Relaxed surfaces of Mg32TeSe25S6 (P3m1)

Miller indices refer to the conventional cell with roughly a = 16.8 Å, c = 6.8 Å. A slab's termination, or an adsorbate's site, needn't be the most stable one. Unless it was free, the lattice is the bulk crystal's, which may come from another functional.

A (11-20) slab (64 Mg, 12 S, 50 Se and 2 Te atoms), relaxed in r2SCAN with the first 84 atoms held:
128
Lattice="6.7654 0 0 0 29.0642 0 0 0 35.3004" pbc="T T F"
Mg 0.019 1.246 11.435
Mg 3.397 20.558 11.45
Mg 3.266 2.258 13.455
S 0.817 2.418 13.455
Mg 0.263 4.844 13.455
Te 4.225 4.844 13.455
Se 0.817 9.633 13.455
Mg 3.393 9.676 13.455
Mg 0.011 12.084 13.455
Se 4.197 12.113 13.455
Se 0.815 16.977 13.455
Mg 3.4 17.021 13.455
S 4.191 19.369 13.455
Mg 6.66 19.377 13.455
Se 0.831 24.22 13.455
Mg 3.401 24.22 13.455
Mg 0.012 26.647 13.455
Se 4.202 26.648 13.455
Mg 0.019 1.246 15.476
Se 0.815 20.57 15.548
Mg 3.397 20.558 15.46
Se 4.207 1.154 15.565
S 0.817 6.057 15.557
Mg 0.019 8.393 15.561
Se 4.207 8.516 15.595
Se 0.815 13.309 15.573
Mg 3.4 13.287 15.611
Se 4.197 15.742 15.55
Mg 0.011 15.756 15.575
Mg 0.012 23.007 15.556
Se 4.202 23.006 15.558
Mg 3.397 27.788 15.624
Se 0.815 27.858 15.57
Mg 3.266 6.137 15.695
Se 0.817 2.45 17.602
Mg 3.393 2.428 17.64
Mg 0.019 4.893 17.582
Se 0.815 9.701 17.638
S 4.191 12.114 17.644
Se 4.207 19.393 17.595
Mg 3.397 24.315 17.63
Mg 6.66 26.642 17.649
Se 4.207 4.861 17.706
Mg 3.397 9.783 17.671
Mg 6.66 12.109 17.651
Se 0.817 16.982 17.698
Mg 3.393 16.96 17.661
Mg 0.019 19.425 17.719
Se 0.815 24.233 17.662
S 4.191 26.646 17.656
Mg 3.266 20.669 19.606
Mg 0.011 1.224 19.725
Mg 0.012 8.475 19.744
Se 4.202 8.474 19.742
Se 0.815 13.325 19.731
Mg 3.397 13.256 19.676
Se 4.207 15.686 19.735
S 0.817 20.589 19.744
Mg 0.019 22.925 19.739
Se 4.207 23.048 19.705
Se 0.815 27.842 19.728
Mg 3.4 27.819 19.689
Se 4.197 1.21 19.75
Se 0.815 6.038 19.752
Mg 3.397 6.026 19.84
Mg 0.019 15.778 19.825
Se 0.815 2.445 21.845
Mg 3.4 2.489 21.845
S 4.191 4.837 21.845
Mg 6.66 4.845 21.845
Se 0.831 9.688 21.845
Mg 3.401 9.688 21.845
Mg 0.012 12.114 21.845
Se 4.202 12.116 21.845
Mg 3.266 16.79 21.845
S 0.817 16.95 21.845
Mg 0.263 19.376 21.845
Te 4.225 19.376 21.845
Se 0.817 24.165 21.845
Mg 3.393 24.208 21.845
Mg 0.011 26.616 21.845
Se 4.197 26.645 21.845
Mg 3.397 6.026 23.85
Mg 0.019 15.778 23.866
Se 4.086 1.269 7.076
Se 0.724 27.728 7.112
Mg 6.454 0.847 7.663
Mg 3.089 28.157 7.732
Se 4.081 5.027 9.035
Se 0.791 24.121 9.136
Mg 3.42 2.583 9.155
Mg 6.731 26.518 9.223
Se 0.797 2.479 9.298
S 4.205 26.66 9.329
Mg 3.147 24.516 9.686
Mg 6.391 4.67 9.765
Mg 3.307 6.211 11.145
Se 4.075 8.624 11.213
Se 4.198 1.234 11.29
Se 0.885 20.427 11.277
Mg 0.197 22.884 11.274
Se 4.304 22.94 11.318
Se 0.819 27.861 11.327
Mg 3.41 27.866 11.348
S 0.806 6.054 11.37
Mg 6.398 8.132 11.789
Mg 6.398 22.664 23.511
S 0.806 20.586 23.931
Se 0.885 5.894 24.023
Mg 0.197 8.352 24.027
Se 4.304 8.407 23.983
Se 0.819 13.329 23.973
Mg 3.41 13.334 23.952
Se 4.198 15.766 24.01
Se 4.075 23.156 24.088
Mg 3.307 20.743 24.156
Mg 6.391 19.202 25.536
Mg 3.147 9.984 25.615
S 4.205 12.128 25.971
Se 0.797 17.011 26.002
Mg 6.731 11.986 26.077
Mg 3.42 17.115 26.145
Se 0.791 9.589 26.165
Se 4.081 19.559 26.265
Mg 3.089 13.624 27.568
Mg 6.454 15.379 27.637
Se 0.724 13.196 28.188
Se 4.086 15.801 28.225

A (10-10) slab (32 Mg, 6 S, 25 Se and 1 Te atoms), relaxed in r2SCAN with the first 32 atoms held:
64
Lattice="6.7654 0 0 0 16.7802 0 0 0 26.4911" pbc="T T F"
Mg 0.263 0 10.85
Te 4.225 0 10.85
S 4.191 8.39 10.843
Mg 0.019 4.126 10.899
Se 4.207 4.25 10.867
Mg 6.66 8.39 10.851
Se 4.207 12.53 10.867
Mg 0.019 12.654 10.899
Se 0.815 6.297 12.044
Mg 3.397 6.385 12.031
Mg 3.397 10.395 12.031
Se 0.815 10.483 12.044
S 0.817 2.101 12.063
Mg 3.266 2.24 12.143
Mg 3.266 14.541 12.143
S 0.817 14.679 12.063
Mg 0.019 2.106 14.399
Mg 0.019 14.674 14.399
Se 4.207 2.14 14.522
Mg 0.012 6.289 14.481
Se 4.202 6.287 14.48
Mg 0.012 10.491 14.481
Se 4.202 10.493 14.48
Se 4.207 14.64 14.522
Se 0.817 0 15.638
Mg 3.393 0 15.682
Se 0.815 4.183 15.706
Se 0.831 8.39 15.694
Mg 3.401 8.39 15.694
Se 0.815 12.597 15.706
Mg 3.397 4.216 15.788
Mg 3.397 12.565 15.788
Se 4.086 2.107 6.982
Se 4.086 14.674 6.982
Se 4.069 6.302 7.119
Se 4.069 10.478 7.119
Mg 6.406 1.998 7.743
Mg 6.435 6.256 7.717
Mg 6.435 10.524 7.717
Mg 6.406 14.782 7.743
Mg 3.316 0 8.164
Mg 3.452 4.168 8.34
Mg 3.452 12.613 8.34
S 0.817 0 8.441
Se 0.821 4.121 8.448
Se 0.815 8.39 8.445
Mg 3.459 8.39 8.435
Se 0.821 12.659 8.448
Se 4.198 0 18.133
S 4.177 4.206 18.12
S 4.177 12.575 18.12
Mg 0.07 0 18.168
Mg 6.712 4.193 18.194
Mg 0.074 8.39 18.213
Se 4.203 8.39 18.151
Mg 6.712 12.587 18.194
Mg 3.054 2.163 18.804
Mg 3.055 6.234 18.835
Mg 3.055 10.546 18.835
Mg 3.054 14.617 18.804
Se 0.693 2.11 19.439
Se 0.693 14.67 19.439
Se 0.692 6.267 19.463
Se 0.692 10.513 19.463

A (21-30) slab (64 Mg, 12 S, 50 Se and 2 Te atoms), relaxed in r2SCAN with the first 48 atoms held:
128
Lattice="6.7654 0 0 0 44.3962 0 0 0 24.405" pbc="T T F"
Mg 3.266 35.729 10.214
Se 0.815 2.401 10.364
Mg 3.4 2.445 10.356
Se 0.815 13.485 10.385
Se 0.815 24.586 10.354
Mg 3.397 24.673 10.371
S 0.817 35.677 10.365
Mg 3.397 13.427 10.452
Mg 0.019 19.855 11.207
Mg 0.012 8.719 11.288
Se 4.202 8.719 11.29
Se 4.207 19.847 11.335
Se 4.207 30.861 11.282
Mg 0.011 41.993 11.289
Se 4.197 42.021 11.284
Mg 0.019 30.968 11.353
Se 0.815 6.325 11.741
Mg 3.397 6.296 11.657
Mg 3.393 17.445 11.73
Se 0.817 17.46 11.69
Se 0.815 28.542 11.724
Mg 3.397 28.463 11.684
Mg 3.393 39.628 11.744
Se 0.817 39.585 11.752
Mg 0.011 1.602 12.677
Se 4.197 1.584 12.655
S 4.191 12.689 12.663
Mg 6.66 12.684 12.656
Mg 0.012 23.781 12.654
Se 4.202 23.78 12.653
Mg 0.263 34.883 12.657
Te 4.225 34.883 12.657
Se 0.815 10.321 13.125
Mg 3.397 10.395 13.077
Se 0.815 21.39 13.123
Mg 3.266 32.343 13.146
S 0.817 32.5 13.116
Se 0.815 43.596 13.137
Mg 3.397 21.394 13.211
Mg 3.4 43.581 13.179
Se 4.207 5.556 13.973
Se 4.197 16.648 14.033
Mg 0.011 16.657 14.006
Mg 0.012 27.752 14.03
Se 4.202 27.754 14.029
Mg 0.019 5.611 14.089
Mg 0.019 38.766 14.055
Se 4.207 38.893 14.065
Te 4.087 19.224 6.803
Se 4.093 7.95 7.05
Se 4.099 30.195 7.08
S 4.113 41.339 7.194
Se 0.732 5.358 7.538
Se 0.724 38.706 7.509
Mg 6.478 7.618 7.61
Se 0.736 27.628 7.554
S 0.761 16.646 7.656
Mg 6.614 18.826 7.664
Mg 6.48 29.89 7.68
Mg 6.375 40.924 7.675
Mg 3.113 5.891 8.041
Mg 3.072 17.01 7.962
Mg 3.071 39.376 7.97
Mg 3.119 28.139 8.069
Se 4.093 34.221 8.341
Se 4.084 0.937 8.411
Se 4.086 11.992 8.459
Se 4.09 23.142 8.456
Mg 3.456 9.581 8.911
Mg 3.449 31.833 8.927
Mg 3.446 42.925 8.905
Mg 6.455 0.65 8.959
Se 0.825 9.48 8.951
Mg 6.472 11.743 8.953
S 0.805 20.636 9.017
Mg 3.327 20.785 9.001
Mg 6.463 22.795 8.977
Se 0.815 31.767 9.027
Mg 6.44 34.03 9.029
Se 0.811 42.777 8.958
Mg 0.021 15.872 9.802
S 4.181 4.767 9.92
Mg 6.668 4.758 9.862
Se 4.197 15.835 9.911
S 4.187 26.971 9.927
Mg 6.673 26.957 9.853
Mg 0.035 37.976 9.851
Se 4.199 38.1 9.858
Se 0.816 3.181 14.53
Se 0.806 14.235 14.469
Mg 3.41 14.22 14.483
Se 0.824 25.347 14.509
S 0.812 36.457 14.463
Mg 3.414 3.168 14.565
Mg 3.421 25.351 14.572
Mg 3.27 36.583 14.686
Mg 3.022 7.312 15.327
Se 4.2 9.544 15.394
Mg 3.079 18.441 15.41
S 4.178 20.607 15.41
Mg 0.073 31.662 15.383
Mg 3.077 40.678 15.429
S 4.182 42.831 15.394
Mg 0.062 9.379 15.483
Mg 6.709 20.488 15.459
Mg 3.08 29.454 15.496
Se 4.198 31.712 15.466
Mg 6.71 42.673 15.467
S 0.756 7.101 15.827
Se 0.707 18.126 15.96
Se 0.686 29.264 15.96
Se 0.712 40.303 15.972
Mg 6.461 35.332 16.313
Mg 6.501 1.909 16.446
Mg 6.488 13.02 16.426
Mg 6.504 24.107 16.442
Mg 3.09 0.184 16.71
Mg 3.094 22.361 16.728
Mg 3.069 11.356 16.783
Se 4.11 13.605 16.847
Mg 3.099 33.626 16.754
Se 4.116 2.442 16.894
Se 4.116 24.623 16.901
Se 4.12 35.886 16.964
Se 0.705 33.274 17.259
Se 0.707 10.955 17.393
Se 0.72 22.022 17.352
Se 0.723 44.218 17.351

A (0001) slab (64 Mg, 12 S, 50 Se and 2 Te atoms), relaxed in r2SCAN with the first 32 atoms held:
128
Lattice="16.7802 0 0 -8.3901 14.5321 0 0 0 27.7345" pbc="T T F"
Mg 4.196 2.423 13.809
Mg 12.584 2.423 13.809
Mg 8.39 9.687 13.809
Mg 0 2.448 13.925
Mg 8.39 2.418 13.927
Mg -2.106 6.139 13.934
Mg 2.106 6.139 13.934
Mg 6.289 6.057 13.927
Mg 10.491 6.057 13.927
Mg -4.126 9.639 13.934
Mg 4.126 9.639 13.934
Mg -6.27 13.308 13.925
Mg -2.021 13.286 13.934
Mg 2.021 13.286 13.934
Mg 6.27 13.308 13.925
Mg 0 9.688 14.178
Se 2.118 1.223 14.729
Se 6.276 1.207 14.73
Se 10.505 1.207 14.73
Se 14.663 1.223 14.729
Se 4.183 4.832 14.73
Se 8.39 4.844 14.745
Se 12.597 4.832 14.73
Se 0 4.9 14.732
S -2.101 8.475 14.732
S 2.101 8.475 14.732
Se 6.297 8.494 14.73
Se 10.483 8.494 14.73
Se -4.147 12.082 14.732
S 0 12.115 14.732
Se 4.147 12.082 14.732
Se 8.39 12.087 14.729
Se 2.276 1.311 7.94
Se 6.138 1.302 7.924
Se 10.636 1.299 7.915
Se 14.51 1.316 7.949
Se 4.198 4.668 7.918
Se 12.586 4.669 7.914
Se 6.45 8.562 7.93
Se 10.34 8.561 7.907
Se 8.389 11.91 7.945
Se 8.39 4.843 7.956
Se 0.003 4.858 7.963
Mg 10.592 6.113 8.042
Se -4.182 12.104 7.965
Se 4.185 12.105 7.981
Mg 0.002 2.258 8.085
Mg 8.389 2.298 8.063
Mg 6.187 6.118 8.09
S -2.082 8.485 8.118
S 2.087 8.486 8.123
S -0.001 12.095 8.13
Mg -6.435 13.402 8.088
Mg 6.43 13.404 8.139
Mg -2.2 6.053 8.214
Mg 2.206 6.056 8.21
Mg -4.246 9.599 8.195
Mg -2.044 13.416 8.23
Mg 4.257 9.603 8.255
Mg 2.05 13.413 8.256
Mg 0.004 9.69 8.408
Mg 10.628 1.386 10.446
Mg 4.265 4.637 10.449
Mg 12.509 4.643 10.446
Mg 10.278 8.511 10.438
Mg 2.229 1.285 10.468
Mg 14.552 1.299 10.477
Mg 6.152 1.382 10.456
Mg 6.516 8.513 10.463
Mg 8.397 11.954 10.473
Mg 0.002 4.785 10.578
Mg 8.395 4.843 10.561
Mg -2.274 8.377 10.6
Mg 2.267 8.372 10.607
Mg -4.248 12.136 10.58
Mg 4.246 12.141 10.606
Mg -0.005 12.306 10.617
Se 4.315 9.671 11.241
Se 2.143 13.438 11.238
Se 0.007 2.368 11.276
Se 8.39 2.4 11.266
Se -2.165 5.956 11.25
Se 2.164 5.952 11.256
Se 6.272 6.059 11.256
Se 10.511 6.069 11.268
Se -4.317 9.676 11.259
Se -6.339 13.35 11.274
Se -2.157 13.432 11.251
Se 6.352 13.358 11.256
S 4.178 2.415 11.389
S 12.593 2.424 11.386
Te -0.004 9.682 11.365
S 8.407 9.698 11.386
Mg 10.534 1.034 17.283
Mg 2.136 1.079 17.293
Mg 12.709 4.825 17.281
Mg 4.359 4.91 17.299
Mg 8.277 4.888 17.324
Mg -0.093 4.962 17.327
Mg 10.408 8.338 17.296
Mg -2.161 8.359 17.321
Mg 2.251 8.531 17.342
Mg -4.035 12.138 17.332
Mg 8.172 12.128 17.289
Mg 0.001 12.271 17.344
Mg 14.569 1.214 17.448
Mg 6.199 1.25 17.446
Mg 6.339 8.492 17.437
Mg 4.167 12.103 17.471
S 4.055 2.489 18.076
S 12.443 2.489 18.088
S 8.516 9.738 18.086
Se 8.472 2.448 18.202
Se 0.103 2.45 18.191
Se 2.149 5.947 18.217
Se 10.51 5.914 18.242
Se -2.145 6.022 18.242
Se -4.344 9.668 18.221
Te -0.03 9.687 18.229
Se 4.298 9.684 18.163
Se -6.322 13.176 18.182
Se 2.102 13.318 18.224
Se -2.113 13.428 18.197
Se 6.25 13.387 18.217
Se 6.336 6.091 18.252
Mg 2.162 3.613 19.033
Mg 10.4 10.84 19.033
Mg 10.532 3.547 19.062
